Relaxed point defects in PS2BrZn4 (I-4)

Each is one defect in a periodic cell, named by the atoms that it adds and removes. Nearby atoms may have rearranged, and its site needn't be the most stable one. Unless it was free, the lattice is the bulk crystal's, which may come from another functional.

One interstitial Br atom (Br7P6S12Zn24, charge -1), loosely relaxed in r2SCAN:
49
Lattice="2.7735 -8.3206 -5.5255 2.7735 8.3206 -5.5255 8.3206 -2.7735 5.5255" pbc="T T T"
Br 5.569 -2.763 -8.244
S 8.171 -0.153 -8.243
Zn 3.951 -4.273 -6.824
Zn 7.122 -1.396 -6.61
Zn 4.242 1.451 -6.563
S 5.443 -5.566 -5.552
P 2.889 -2.715 -5.526
P 2.849 2.848 -5.465
P 8.401 -2.87 -5.417
S 5.63 -0.015 -5.399
P 8.229 2.743 -5.343
Zn 12.278 -4.119 -4.407
Zn 4.23 -7.161 -4.284
Zn 6.762 -4.034 -4.275
Zn 4.325 -1.57 -4.214
Zn 9.936 -1.605 -4.245
Zn 4.291 4.105 -4.25
Zn 6.753 1.578 -4.096
Br 10.283 -5.095 -3.288
Br 2.895 -5.465 -2.767
Br 8.328 -0.104 -2.799
Br 7.446 -5.746 -2.679
S 5.557 -2.753 -2.695
Br 2.786 -0.001 -2.747
S 5.433 2.805 -2.69
S 11.395 -2.366 -2.645
Zn 10.125 1.344 -1.511
Zn 9.865 -9.626 -1.263
Zn 4.389 -4.055 -1.154
Zn 10.216 -3.761 -1.161
Zn 1.221 -1.506 -1.208
Zn 6.758 -1.497 -1.178
Zn 6.789 3.985 -1.22
Zn 6.474 -7.21 -1.061
Zn 4.3 1.529 -1.127
S 8.511 2.597 -0.55
S 8.311 -8.331 -0.043
S 8.372 -2.787 -0.045
S 2.809 -2.733 0.015
P 5.565 0.03 0.039
P 11.038 5.503 0
Zn 7.301 1.158 0.978
Zn 9.646 -6.744 1.05
Zn 7.129 -4.385 1.164
Zn 9.653 -1.234 1.176
Zn 4.057 -1.165 1.28
S 8.497 -5.541 2.645
Br 5.545 -2.766 2.722
S 8.364 -0.104 2.716

One interstitial S atom (Br6P6S13Zn24, charge -2), loosely relaxed in r2SCAN:
49
Lattice="2.7735 -8.3206 -5.5255 2.7735 8.3206 -5.5255 8.3206 -2.7735 5.5255" pbc="T T T"
P 5.56 -0.23 -10.779
Br 5.581 2.76 -8.256
Br 6.325 -2.671 -8.168
Zn 3.675 -4.452 -6.934
Zn 7.33 -1.084 -6.663
Zn 3.938 1.292 -6.694
S 5.473 -5.556 -5.617
P 2.773 -2.85 -5.511
P 8.376 -2.722 -5.465
S 5.555 0.017 -5.548
S 11.124 -0.053 -5.424
Zn 6.771 -3.979 -4.429
Zn 4.31 -1.613 -4.367
Zn 4.234 4.059 -4.4
Zn 4.321 -7.139 -4.303
Zn 12.22 -4.248 -4.27
Zn 6.827 1.569 -4.33
Zn 9.892 -1.636 -4.202
S 11.931 -6.302 -3.467
S 5.436 2.709 -2.914
S 5.726 -8.198 -2.759
Br 8.298 -5.489 -2.797
S 5.592 -2.775 -2.796
Br 2.806 -0.056 -2.776
Br 8.305 -0.026 -2.818
S 11.131 -2.794 -2.693
Zn 6.494 4.199 -1.512
Zn 6.927 -7.006 -1.197
Zn 4.427 -4.051 -1.246
Zn 9.903 -4.106 -1.221
Zn 1.214 -1.515 -1.181
Zn 6.776 -1.482 -1.232
Zn 4.343 1.526 -1.237
Zn 9.794 1.578 -1.218
Zn 9.825 -9.922 -0.922
S 8.15 3.01 -0.575
S 2.874 -2.763 -0.084
P 5.602 -5.571 -0.004
S 8.327 -2.796 -0.045
P 11.01 0.036 -0.017
P 5.65 0.097 -0.018
Zn 7.254 1.339 1.098
Zn 7.076 -4.324 1.212
Zn 4.116 -1.135 1.162
Zn 9.6 -6.753 1.278
Zn 9.523 -1.182 1.278
Br 5.417 -2.772 2.609
S 8.34 -5.529 2.771
S 8.065 -0.601 2.928

One interstitial S atom (Br6P6S13Zn24, charge -1, atomic moments summing to 0.7 μB), loosely relaxed in r2SCAN:
49
Lattice="2.7735 -8.3206 -5.5255 2.7735 8.3206 -5.5255 8.3206 -2.7735 5.5255" pbc="T T T"
P 5.516 -0.139 -10.902
Br 5.563 2.764 -8.278
Br 6.344 -2.74 -8.147
Zn 3.757 -4.396 -6.844
Zn 3.946 1.283 -6.741
Zn 7.299 -1.057 -6.635
S 5.492 -5.561 -5.601
P 8.372 -2.72 -5.479
S 5.535 0.016 -5.547
S 11.099 -0.015 -5.474
Zn 6.775 -3.973 -4.423
Zn 4.299 -1.606 -4.351
Zn 4.291 3.991 -4.427
Zn 4.282 -7.129 -4.317
Zn 12.214 -4.131 -4.302
Zn 6.84 1.551 -4.337
Zn 9.875 -1.578 -4.236
S 12.211 -6.198 -3.401
S 5.475 2.688 -2.889
S 5.669 -8.22 -2.779
Br 8.356 -5.534 -2.824
S 5.587 -2.782 -2.798
Br 2.776 -0.044 -2.767
Br 8.294 -0.033 -2.808
Br 8.216 5.505 -2.839
S 11.091 -2.777 -2.723
S 11.077 2.784 -2.745
Zn 6.526 4.131 -1.438
Zn 4.409 -4.045 -1.252
Zn 6.877 -6.994 -1.242
Zn 9.897 -4.094 -1.227
Zn 1.199 -1.523 -1.188
Zn 6.751 -1.505 -1.217
Zn 4.347 1.499 -1.224
Zn 9.8 1.535 -1.231
Zn 9.75 -9.83 -1.062
S 8.113 2.87 -0.398
S 2.855 -2.765 -0.077
P 5.586 -5.562 -0.015
P 11.069 -5.6 0.034
S 8.321 -2.803 -0.038
P 11.032 0.013 -0.028
P 5.635 0.063 0.01
Zn 7.075 -4.338 1.202
Zn 4.098 -1.162 1.18
Zn 9.556 -1.229 1.235
Zn 7.284 1.232 1.2
Zn 9.569 -6.751 1.278
S 8.084 -0.414 2.835

One interstitial P atom (Br6P7S12Zn24, charge +1), loosely relaxed in r2SCAN:
49
Lattice="2.7735 -8.3206 -5.5255 2.7735 8.3206 -5.5255 8.3206 -2.7735 5.5255" pbc="T T T"
Br 5.569 -2.752 -8.308
S 8.253 -0.004 -8.261
Zn 4.026 1.265 -6.776
Zn 4.061 -4.244 -6.707
Zn 7.097 -1.292 -6.729
P 2.858 -8.213 -5.572
S 5.551 -5.458 -5.462
P 8.308 -2.76 -5.481
S 5.545 -0.002 -5.539
P 8.246 2.802 -5.483
S 5.491 5.538 -5.537
Zn 4.24 -1.544 -4.372
Zn 4.303 -7.033 -4.288
Zn 12.503 -3.832 -4.299
Zn 9.841 -1.555 -4.328
Zn 6.731 1.593 -4.287
Zn 4.267 3.974 -4.321
Zn 6.704 -3.787 -4.246
Br 2.674 -0.062 -2.917
Br 2.753 -5.511 -2.796
S 11.112 -2.754 -2.8
Br 7.962 -5.567 -2.695
S 5.435 -2.642 -2.696
Br 8.278 0.033 -2.736
S 5.466 2.763 -2.747
Zn 4.013 1.538 -1.435
Zn 10.06 1.49 -1.402
Zn 9.825 -9.595 -1.255
Zn 4.285 -4.039 -1.221
Zn 9.908 -3.946 -1.233
Zn 1.174 -1.5 -1.227
Zn 6.733 -1.389 -1.197
Zn 6.599 -7.135 -1.09
Zn 6.45 3.655 -0.81
S 8.695 2.96 -0.217
P 11.074 -5.526 -0.099
S 8.251 -2.748 -0.078
P 5.154 0.003 -0.125
P 11.119 -0.003 -0.064
S 8.302 -8.311 -0.025
P 6.013 1.749 0.725
Zn 9.601 -6.743 1.13
Zn 9.635 -1.284 1.094
Zn 6.988 -4.29 1.226
Zn 3.913 -1.314 1.337
Zn 8.13 1.415 1.374
S 8.393 -5.491 2.646
Br 5.556 -2.674 2.714
S 8.588 -0.153 2.849

One interstitial P atom (Br6P7S12Zn24, charge +3), loosely relaxed in r2SCAN:
49
Lattice="2.7735 -8.3206 -5.5255 2.7735 8.3206 -5.5255 8.3206 -2.7735 5.5255" pbc="T T T"
P 5.537 0.041 -10.977
S 8.33 -0.012 -8.271
Br 5.55 -2.875 -8.246
Zn 4.121 1.361 -6.819
Zn 3.969 -4.334 -6.66
Zn 7.135 -1.117 -6.651
P 2.837 -2.71 -5.56
S 5.545 -5.562 -5.491
P 8.251 -2.753 -5.504
S 5.484 0.081 -5.503
Zn 9.795 -1.5 -4.413
Zn 6.883 1.575 -4.374
Zn 4.634 3.789 -4.443
Zn 4.326 -7.116 -4.274
Zn 6.775 -4.009 -4.289
Zn 4.25 -1.51 -4.244
Zn 12.257 -3.577 -4.12
Br 2.74 -5.501 -2.758
Br 8.348 -5.505 -2.775
S 5.565 -2.733 -2.782
Br 8.231 -0.049 -2.799
S 5.576 2.641 -2.757
Br 2.734 0.017 -2.735
Br 8.322 5.505 -2.745
S 10.935 -2.528 -2.633
Zn 10.14 1.037 -1.912
Zn 6.432 4.378 -1.599
Zn 6.782 -7.016 -1.278
Zn 4.396 -4.015 -1.284
Zn 9.847 -9.599 -1.151
Zn 9.854 -4.041 -1.197
Zn 4.262 1.457 -1.179
Zn 6.681 -1.578 -1.125
Zn 1.051 -1.657 -1.015
P 5.565 -5.531 -0.059
S 8.306 -8.285 -0.025
S 2.829 -2.8 -0.014
S 8.3 -2.791 0.022
P 5.549 0.013 0.016
P 10.921 0.08 0.136
P 10.503 2.226 0.368
S 8.507 2.713 0.372
Zn 9.645 -6.736 1.085
Zn 7.042 -4.363 1.188
Zn 4.059 -1.195 1.246
Zn 9.469 -1.35 1.375
Zn 6.988 1.082 1.393
S 8.405 -5.548 2.676
S 8.314 -0.059 2.865

One interstitial P atom (Br6P7S12Zn24, charge -1), loosely relaxed in r2SCAN:
49
Lattice="2.7735 -8.3206 -5.5255 2.7735 8.3206 -5.5255 8.3206 -2.7735 5.5255" pbc="T T T"
P 5.525 -0.221 -10.865
S 8.335 -0.023 -8.187
Br 5.822 -2.901 -8.03
Zn 3.954 -4.326 -6.686
Zn 4.118 1.191 -6.666
Zn 7.252 -1.327 -6.587
P 2.871 2.8 -5.692
P 2.857 -2.69 -5.564
S 5.496 -5.585 -5.43
P 8.416 -2.904 -5.414
S 5.635 -0.06 -5.443
S 11.103 -0.056 -5.44
P 8.339 2.796 -5.398
Zn 4.236 4.034 -4.38
Zn 4.252 -7.205 -4.253
Zn 6.788 -4.015 -4.24
Zn 9.937 -1.69 -4.237
Zn 4.259 -1.531 -4.183
Zn 6.82 1.567 -4.225
Zn 12.457 -4.248 -3.982
Br 2.83 -5.548 -2.759
Br 8.312 -0.153 -2.846
Br 2.749 0.033 -2.754
S 5.373 2.712 -2.843
S 5.547 -2.773 -2.7
S 11.19 -2.791 -2.655
Br 8.161 -5.473 -2.512
Zn 10.174 1.405 -1.665
Zn 6.581 4.017 -1.398
Zn 4.373 -4.063 -1.158
Zn 1.254 -1.486 -1.237
Zn 6.71 -1.458 -1.15
Zn 4.222 1.489 -1.22
Zn 6.716 -7.091 -1.07
Zn 9.89 -3.872 -1.066
S 8.51 2.884 -1.062
Zn 9.851 -9.825 -1.004
S 2.794 -2.773 -0.004
P 5.463 0.054 0.034
S 8.339 -2.554 0.073
P 8.584 2.167 0.913
Zn 9.291 -0.33 1.021
Zn 9.713 -6.769 1.091
Zn 7.115 -4.205 1.196
Zn 3.988 -1.185 1.225
Zn 6.713 1.155 1.574
S 8.558 -5.441 2.557
Br 5.51 -2.651 2.692
S 8.183 -0.145 3.057

One interstitial P atom (Br6P7S12Zn24, charge -3), loosely relaxed in r2SCAN:
49
Lattice="2.7735 -8.3206 -5.5255 2.7735 8.3206 -5.5255 8.3206 -2.7735 5.5255" pbc="T T T"
S 8.227 -0.154 -8.193
Br 5.727 -2.743 -8.142
Zn 7.151 -1.375 -6.537
Zn 4.238 1.502 -6.422
S 5.414 -5.607 -5.485
P 2.894 -2.71 -5.543
S 11.117 -0.081 -5.518
P 8.397 -2.88 -5.363
P 2.833 2.918 -5.378
S 5.658 0.012 -5.331
P 8.253 2.707 -5.281
Zn 12.159 -4.215 -4.604
Zn 4.269 -7.198 -4.268
Zn 6.771 -4.161 -4.269
Zn 10.04 -1.78 -4.177
Zn 4.367 -1.617 -4.243
Zn 4.292 4.14 -4.167
Zn 6.799 1.562 -3.978
P 10.337 -4.926 -3.493
Br 8.34 -0.201 -2.817
Br 2.787 -0.024 -2.773
Br 2.936 -5.462 -2.704
S 5.579 -2.799 -2.68
S 5.398 2.773 -2.653
Br 7.596 -5.718 -2.5
S 11.45 -2.295 -2.493
Zn 11.61 -6.318 -2.114
Zn 10.18 1.317 -1.535
Zn 10.135 -3.908 -1.395
Zn 9.968 -9.64 -1.213
Zn 1.254 -1.521 -1.224
Zn 6.768 -1.512 -1.159
Zn 6.756 3.965 -1.178
Zn 4.431 -4.083 -1.114
Zn 6.527 -7.235 -1.007
Zn 4.235 1.524 -1.04
S 8.458 2.498 -0.767
S 8.384 -2.801 -0.071
S 2.84 -2.751 0.041
P 5.563 0.018 0.029
P 11.055 5.422 0.043
Zn 9.714 -6.795 1.016
Zn 7.078 1.408 1.047
Zn 9.592 -1.204 1.147
Zn 7.168 -4.378 1.159
Zn 4.096 -1.166 1.305
S 8.552 -5.567 2.619
Br 5.556 -2.786 2.743
S 8.279 -0.148 2.682

One interstitial P atom (Br6P7S12Zn24, charge +2, atomic moments summing to 0.6 μB), relaxed in r2SCAN:
49
Lattice="2.7735 -8.3206 -5.5255 2.7735 8.3206 -5.5255 8.3206 -2.7735 5.5255" pbc="T T T"
P 5.525 0.026 -11.005
S 8.31 -0.032 -8.271
Br 5.522 2.8 -8.284
Br 5.638 -2.74 -8.148
Zn 4.054 1.388 -6.771
Zn 4.078 -4.297 -6.73
Zn 7.115 -1.204 -6.664
P 2.896 -2.717 -5.616
S 5.564 -5.563 -5.477
P 8.308 -2.766 -5.478
S 5.491 0.094 -5.496
S 5.521 5.501 -5.513
Zn 9.836 -1.534 -4.365
Zn 4.316 -7.134 -4.29
Zn 6.785 -3.97 -4.272
Zn 4.247 -1.493 -4.257
Zn 6.801 1.635 -4.347
Zn 4.386 3.999 -4.18
Zn 12.354 -3.71 -4.072
S 5.527 -2.734 -2.762
Br 8.269 -0.021 -2.791
Br 8.299 -5.516 -2.721
Br 2.75 0.036 -2.741
S 5.563 2.707 -2.706
Br 8.344 5.478 -2.746
S 11 -2.589 -2.64
Zn 10.268 1.035 -2.039
Zn 6.729 -7.05 -1.253
Zn 6.693 4.154 -1.309
Zn 9.863 -9.601 -1.194
Zn 4.346 -4.014 -1.237
Zn 9.87 -4.042 -1.196
Zn 4.309 1.464 -1.163
Zn 1.023 -1.665 -1.074
Zn 6.68 -1.571 -1.134
S 8.309 -8.307 -0.045
P 5.538 -5.538 -0.04
S 8.312 -2.776 0.002
P 10.268 2.214 0.031
P 5.534 -0.021 0.054
P 10.941 0.09 0.154
S 8.266 2.823 0.324
Zn 9.734 -6.789 0.984
Zn 7.055 -4.365 1.147
Zn 4.001 -1.236 1.234
Zn 9.481 -1.321 1.351
Zn 6.951 1.115 1.41
S 8.521 -5.545 2.521
S 8.336 -0.019 2.847

One interstitial P atom (Br6P7S12Zn24, charge -2, atomic moments summing to 0.6 μB), loosely relaxed in r2SCAN:
49
Lattice="2.7735 -8.3206 -5.5255 2.7735 8.3206 -5.5255 8.3206 -2.7735 5.5255" pbc="T T T"
P 5.577 -0.073 -10.977
S 8.26 -0.097 -8.205
Br 5.807 -2.769 -8.096
Zn 7.223 -1.338 -6.535
Zn 4.244 1.491 -6.477
S 5.462 -5.537 -5.527
S 11.108 -0.047 -5.548
S 5.581 5.541 -5.49
P 8.428 -2.878 -5.367
S 5.642 -0.008 -5.379
P 2.814 2.87 -5.4
P 8.24 2.741 -5.34
Zn 4.358 -7.125 -4.313
Zn 6.789 -4.112 -4.274
Zn 4.292 -1.61 -4.309
Zn 9.967 -1.641 -4.226
Zn 4.287 4.079 -4.197
Zn 12.417 -3.843 -4.062
Zn 6.799 1.559 -4.053
P 10.616 -5.106 -3.601
Br 2.878 -5.469 -2.75
Br 8.337 -0.152 -2.814
Br 2.779 -0.056 -2.771
Br 8.328 5.517 -2.768
S 5.534 -2.787 -2.74
S 5.417 2.753 -2.692
Br 7.743 -5.629 -2.514
S 11.341 -2.305 -2.526
Zn 11.735 -6.5 -2.051
Zn 10.012 -3.954 -1.444
Zn 10.093 1.403 -1.404
Zn 9.932 -9.679 -1.177
Zn 4.39 -4.064 -1.16
Zn 1.237 -1.54 -1.198
Zn 6.719 -1.506 -1.204
Zn 6.744 3.995 -1.233
Zn 6.565 -7.15 -1.065
Zn 4.267 1.545 -1.057
S 8.277 2.436 -0.629
P 11.12 -5.497 -0.082
S 8.339 -2.811 -0.112
P 5.508 -0.02 0.033
Zn 9.643 -6.765 1.061
Zn 9.626 -1.306 1.132
Zn 7.111 1.166 1.133
Zn 7.129 -4.364 1.164
Zn 4.046 -1.207 1.299
S 8.47 -5.556 2.668
S 8.315 -0.272 2.699

One interstitial Zn atom (Br6P6S12Zn25, charge +2), relaxed in r2SCAN:
49
Lattice="2.7735 -8.3206 -5.5255 2.7735 8.3206 -5.5255 8.3206 -2.7735 5.5255" pbc="T T T"
Br 5.573 -2.746 -8.266
Zn 4.097 1.257 -6.814
Zn 3.95 -4.347 -6.582
Zn 7.223 -1.119 -6.633
S 5.571 -5.563 -5.503
P 2.78 -2.742 -5.528
P 8.329 -2.743 -5.491
S 5.555 0.044 -5.499
Zn 12.341 -3.794 -4.355
Zn 4.42 3.962 -4.384
Zn 4.293 -7.094 -4.263
Zn 6.799 -3.965 -4.321
Zn 4.303 -1.56 -4.319
Zn 9.84 -1.509 -4.315
Zn 6.852 1.607 -4.318
S 5.572 -8.302 -2.76
Br 2.752 -5.519 -2.76
Br 8.341 -5.521 -2.782
S 5.559 -2.757 -2.785
S 11.092 -2.707 -2.754
Br 2.784 0.018 -2.777
Br 8.317 0.02 -2.77
S 5.563 2.774 -2.771
Zn 9.901 1.476 -1.432
Zn 6.676 4.193 -1.352
Zn 9.91 -4.046 -1.26
Zn 9.816 -9.596 -1.152
Zn 6.762 -6.998 -1.247
Zn 4.363 -4.005 -1.24
Zn 1.212 -1.502 -1.235
Zn 6.756 -1.52 -1.23
Zn 4.345 1.52 -1.22
S 8.327 -2.796 -0.059
S 8.309 -8.272 -0.019
P 5.556 -5.51 -0.02
S 2.782 -2.753 -0.039
P 5.524 -0.025 -0.039
P 11.096 0.016 -0.032
P 0.059 0.05 -0.032
S 8.365 2.78 0.03
Zn 9.592 -6.73 1.189
Zn 7.071 -4.33 1.186
Zn 9.637 -1.4 1.188
Zn 4.018 -1.196 1.207
Zn 6.885 1.24 1.225
Zn 9.739 1.361 1.327
S 8.35 -5.51 2.725
S 8.367 0.008 2.717
Br 5.567 -2.748 2.751

One interstitial Zn atom (Br6P6S12Zn25, charge +1, atomic moments summing to 0.6 μB), relaxed in r2SCAN:
49
Lattice="2.7735 -8.3206 -5.5255 2.7735 8.3206 -5.5255 8.3206 -2.7735 5.5255" pbc="T T T"
Br 5.804 -2.638 -8.101
Zn 4.06 1.245 -6.781
Zn 3.967 -4.319 -6.673
Zn 7.249 -1.108 -6.626
S 5.555 -5.553 -5.519
P 2.789 -2.754 -5.535
P 8.365 -2.722 -5.478
S 5.566 0.058 -5.484
Zn 4.351 3.99 -4.39
Zn 4.287 -7.118 -4.292
Zn 12.345 -3.971 -4.339
Zn 6.81 -3.946 -4.346
Zn 4.311 -1.555 -4.334
Zn 9.898 -1.554 -4.29
Zn 6.83 1.63 -4.306
S 5.606 -8.264 -2.758
Br 2.767 -5.539 -2.763
Br 8.344 -5.523 -2.79
S 5.551 -2.768 -2.788
S 11.141 -2.776 -2.754
Br 2.762 0.018 -2.796
Br 8.314 0.005 -2.792
S 5.505 2.789 -2.799
Zn 9.845 1.506 -1.4
Zn 9.909 -4.052 -1.257
Zn 6.753 -1.508 -1.253
Zn 6.658 4.15 -1.331
Zn 9.824 -9.641 -1.177
Zn 6.792 -7.003 -1.216
Zn 4.357 -4.017 -1.237
Zn 1.194 -1.503 -1.233
Zn 4.337 1.526 -1.23
S 8.326 -2.786 -0.065
P 11.068 0.023 -0.057
S 8.246 2.811 -0.124
S 8.333 -8.297 0.001
P 5.562 -5.512 -0.01
S 2.779 -2.75 -0.043
P 0.013 -0.006 0.006
P 5.528 -0.013 -0.047
Zn 9.606 -6.74 1.198
Zn 7.068 -4.314 1.191
Zn 9.593 -1.322 1.186
Zn 4.025 -1.189 1.207
Zn 6.947 1.239 1.197
Zn 9.781 1.483 1.409
S 8.34 -5.518 2.722
Br 5.539 -2.756 2.729
S 8.291 -0.041 2.752

Br in place of one S atom (Br7P6S11Zn24, charge +1), relaxed in r2SCAN:
48
Lattice="2.7735 -8.3206 -5.5255 2.7735 8.3206 -5.5255 8.3206 -2.7735 5.5255" pbc="T T T"
Br 5.546 -2.774 -8.305
Zn 7.281 -1.455 -6.954
Zn 3.807 1.457 -6.941
Zn 3.984 -4.304 -6.747
S 5.533 -5.553 -5.525
P 8.316 -2.791 -5.479
Br 5.536 -0.001 -5.523
S 11.095 -0.023 -5.54
P 2.757 2.811 -5.49
Zn 4.273 -7.126 -4.329
Zn 6.782 -4.002 -4.305
Zn 12.352 -3.971 -4.334
Zn 9.829 -1.55 -4.325
Zn 4.316 3.99 -4.327
Zn 4.085 -1.747 -4.1
Zn 6.995 1.734 -4.104
S 5.567 -8.306 -2.792
Br 2.773 -5.544 -2.773
Br 8.311 -5.544 -2.764
S 11.07 -2.791 -2.787
Br 2.774 0.001 -2.76
Br 8.304 5.531 -2.765
S 5.562 -2.798 -2.726
Br 8.325 0.003 -2.749
S 5.53 2.798 -2.727
Zn 9.893 -9.598 -1.235
Zn 6.778 -7.078 -1.222
Zn 4.334 -4.043 -1.182
Zn 9.869 -4.03 -1.216
Zn 1.194 -1.515 -1.223
Zn 6.757 -1.503 -1.189
Zn 4.334 1.508 -1.192
Zn 9.894 1.544 -1.208
Zn 6.761 4.038 -1.173
P 11.064 -5.573 -0.037
P 5.587 -5.546 -0.025
S 2.777 -2.762 -0.007
S 8.328 -2.766 -0.002
P 5.56 0.012 -0.001
S 8.32 2.769 0.009
Zn 9.552 -6.76 1.195
Zn 7.073 -4.329 1.209
Zn 4.059 -1.202 1.198
Zn 9.566 -1.203 1.21
Zn 7.059 1.206 1.228
S 8.323 -5.55 2.752
S 8.324 -0.005 2.761
P 8.318 -2.778 5.515

Br in place of one P atom (Br7P5S12Zn24, charge +2), relaxed in r2SCAN:
48
Lattice="2.7735 -8.3206 -5.5255 2.7735 8.3206 -5.5255 8.3206 -2.7735 5.5255" pbc="T T T"
Br 5.539 -2.742 -8.317
S 8.311 -0.032 -8.282
Zn 3.941 -4.262 -6.738
Zn 7.093 -1.253 -6.696
Zn 3.997 1.247 -6.702
S 5.54 -5.522 -5.57
Br 2.777 -8.317 -5.519
P 8.304 -2.78 -5.53
S 5.542 -0.003 -5.5
S 11.059 0.001 -5.495
P 2.784 2.766 -5.523
P 8.315 2.773 -5.506
S 5.56 5.537 -5.484
Zn 6.813 -3.974 -4.294
Zn 4.293 -1.583 -4.31
Zn 9.779 -1.581 -4.297
Zn 6.812 1.562 -4.297
Zn 4.286 3.942 -4.3
Zn 4.475 -6.85 -4.077
Zn 12.139 -4.253 -4.084
Br 2.764 -5.56 -2.79
Br 8.321 -5.562 -2.763
S 5.541 -2.779 -2.765
S 11.106 -2.746 -2.764
Br 8.327 -0.002 -2.767
S 5.553 2.772 -2.761
S 11.066 2.778 -2.767
Br 2.74 0.011 -2.729
Zn 9.623 -9.378 -1.454
Zn 1.481 -1.714 -1.463
Zn 6.734 -7.032 -1.217
Zn 4.391 -4.016 -1.191
Zn 9.878 -4.024 -1.217
Zn 6.755 -1.5 -1.248
Zn 4.379 1.525 -1.204
Zn 9.894 1.456 -1.238
Zn 6.72 4.044 -1.219
S 8.312 2.747 -0.057
P 11.086 -5.522 -0.002
S 8.311 -2.768 -0.03
P 5.562 -0.001 -0.009
Zn 9.569 -6.722 1.183
Zn 7.075 -4.324 1.165
Zn 4.046 -1.172 1.194
Zn 9.577 -1.232 1.164
Zn 7.047 1.203 1.214
S 8.353 -0.014 2.748
Br 5.572 -2.766 2.786

Br in place of one P atom (Br7P5S12Zn24, charge +1, atomic moments summing to 0.6 μB), relaxed in r2SCAN:
48
Lattice="2.7735 -8.3206 -5.5255 2.7735 8.3206 -5.5255 8.3206 -2.7735 5.5255" pbc="T T T"
Br 5.553 -0.003 -11.036
Br 5.554 -2.763 -8.295
S 8.332 -0.037 -8.275
Br 5.526 2.779 -8.293
Zn 3.947 -4.262 -6.743
Zn 7.108 -1.258 -6.701
Zn 3.998 1.255 -6.71
S 5.555 -5.51 -5.576
P 8.328 -2.771 -5.519
S 5.547 -0.004 -5.512
S 11.063 0.009 -5.488
P 2.78 2.768 -5.526
P 8.32 2.776 -5.517
S 5.56 5.526 -5.492
Zn 6.829 -3.973 -4.301
Zn 4.286 -1.575 -4.317
Zn 9.805 -1.565 -4.288
Zn 6.819 1.564 -4.306
Zn 4.279 3.953 -4.302
Zn 4.473 -6.857 -4.085
Zn 12.162 -4.237 -4.107
Br 8.319 -5.567 -2.76
S 5.541 -2.781 -2.778
S 11.096 -2.753 -2.751
Br 2.751 0.009 -2.754
Br 8.309 -0.01 -2.764
S 5.551 2.766 -2.774
S 11.055 2.772 -2.778
Br 8.325 5.542 -2.753
Zn 9.667 -9.397 -1.42
Zn 1.428 -1.691 -1.425
Zn 6.74 -7.048 -1.204
Zn 4.387 -4.014 -1.195
Zn 9.874 -4.025 -1.208
Zn 6.738 -1.504 -1.243
Zn 4.372 1.528 -1.212
Zn 9.894 1.466 -1.238
Zn 6.718 4.045 -1.231
S 8.299 2.744 -0.069
P 11.082 -5.531 0
S 8.303 -2.763 -0.025
P 5.541 -0.005 -0.008
Zn 9.573 -6.735 1.197
Zn 7.061 -4.314 1.178
Zn 4.048 -1.204 1.207
Zn 9.575 -1.222 1.172
Zn 7.042 1.203 1.199
S 8.35 0.01 2.731

Br in place of one Zn atom (Br7P6S12Zn23, charge +1), loosely relaxed in r2SCAN:
48
Lattice="2.7735 -8.3206 -5.5255 2.7735 8.3206 -5.5255 8.3206 -2.7735 5.5255" pbc="T T T"
Br 5.529 -2.689 -8.33
Br 5.399 2.873 -8.178
S 8.436 -0.313 -8.064
Zn 3.958 -4.172 -6.783
Zn 3.965 1.338 -6.699
Zn 6.986 -1.315 -6.616
S 5.741 -5.269 -5.773
P 8.349 -2.776 -5.511
S 5.504 0.022 -5.483
S 11.105 -0.026 -5.484
Br 4.373 -7.395 -4.675
Zn 9.821 -1.557 -4.252
Zn 4.247 -1.545 -4.276
Zn 6.858 1.567 -4.333
Zn 4.303 3.989 -4.327
Zn 12.309 -3.983 -4.223
Zn 6.816 -3.931 -4.229
Br 8.292 -5.526 -2.76
Br 8.314 0 -2.751
S 11.043 2.727 -2.807
S 5.624 2.811 -2.81
S 5.527 -2.746 -2.744
S 11.106 -2.737 -2.727
Br 2.751 0.027 -2.727
Zn 1.279 -1.644 -1.362
Zn 9.821 -9.51 -1.255
Zn 4.296 -4.08 -1.264
Zn 4.442 1.555 -1.273
Zn 6.756 -7.107 -1.188
Zn 9.874 -4.011 -1.193
Zn 6.731 -1.483 -1.195
Zn 9.882 1.508 -1.2
Zn 6.792 4.066 -1.246
P 11.021 5.397 -0.194
P 5.557 -5.55 -0.054
P 11.069 -5.52 0.023
S 2.789 -2.763 -0.002
S 8.309 -2.745 -0.002
P 5.538 0.034 0.025
S 8.329 2.81 0.014
P 11.053 0.024 0.067
Zn 7.078 -4.363 1.153
Zn 4.07 -1.239 1.222
Zn 9.549 -1.201 1.246
Zn 7.042 1.239 1.239
Zn 9.622 -6.788 1.254
Br 5.629 -2.801 2.767
S 8.314 0.026 2.793

Br in place of one Zn atom (Br7P6S12Zn23, charge -1), relaxed in r2SCAN:
48
Lattice="2.7735 -8.3206 -5.5255 2.7735 8.3206 -5.5255 8.3206 -2.7735 5.5255" pbc="T T T"
Br 5.538 -2.69 -8.355
Br 5.496 2.966 -8.136
S 8.734 -0.129 -7.948
Zn 4.05 1.316 -6.756
Zn 4.074 -4.184 -6.733
Zn 7.26 -1.247 -6.655
S 5.593 -5.419 -5.602
P 2.811 -2.696 -5.536
S 5.604 0.025 -5.544
P 2.775 2.764 -5.513
P 8.388 -2.808 -5.439
Zn 12.151 -4.109 -4.382
Zn 6.838 1.625 -4.352
Br 3.876 -7.958 -4.285
Zn 6.785 -3.971 -4.336
Zn 9.908 -1.553 -4.309
Zn 4.328 -1.516 -4.319
Zn 4.251 4.048 -4.329
S 11.044 2.695 -2.851
S 11.161 -2.764 -2.764
S 5.562 -2.735 -2.769
Br 8.31 -0.013 -2.79
S 5.541 2.8 -2.824
Br 8.373 -5.525 -2.729
Br 2.717 0.003 -2.747
Zn 1.183 -1.632 -1.356
Zn 9.849 -9.478 -1.286
Zn 9.878 1.448 -1.252
Zn 6.718 4.039 -1.254
Zn 4.342 -3.989 -1.223
Zn 9.901 -3.985 -1.22
Zn 6.729 -1.479 -1.21
Zn 4.324 1.626 -1.193
Zn 6.926 -6.968 -1.066
P 10.752 5.299 -0.334
S 8.221 2.645 -0.083
P 5.582 -5.473 -0.003
S 2.753 -2.713 -0.01
S 8.325 -2.723 -0.006
P 5.485 0.024 -0.038
S 8.463 -8.293 0.122
Zn 7.055 -4.271 1.23
Zn 9.572 -1.171 1.247
Zn 3.939 -1.087 1.21
Zn 6.977 1.161 1.229
Zn 9.744 -6.736 1.272
Br 5.562 -2.796 2.742
S 8.336 0.079 2.771
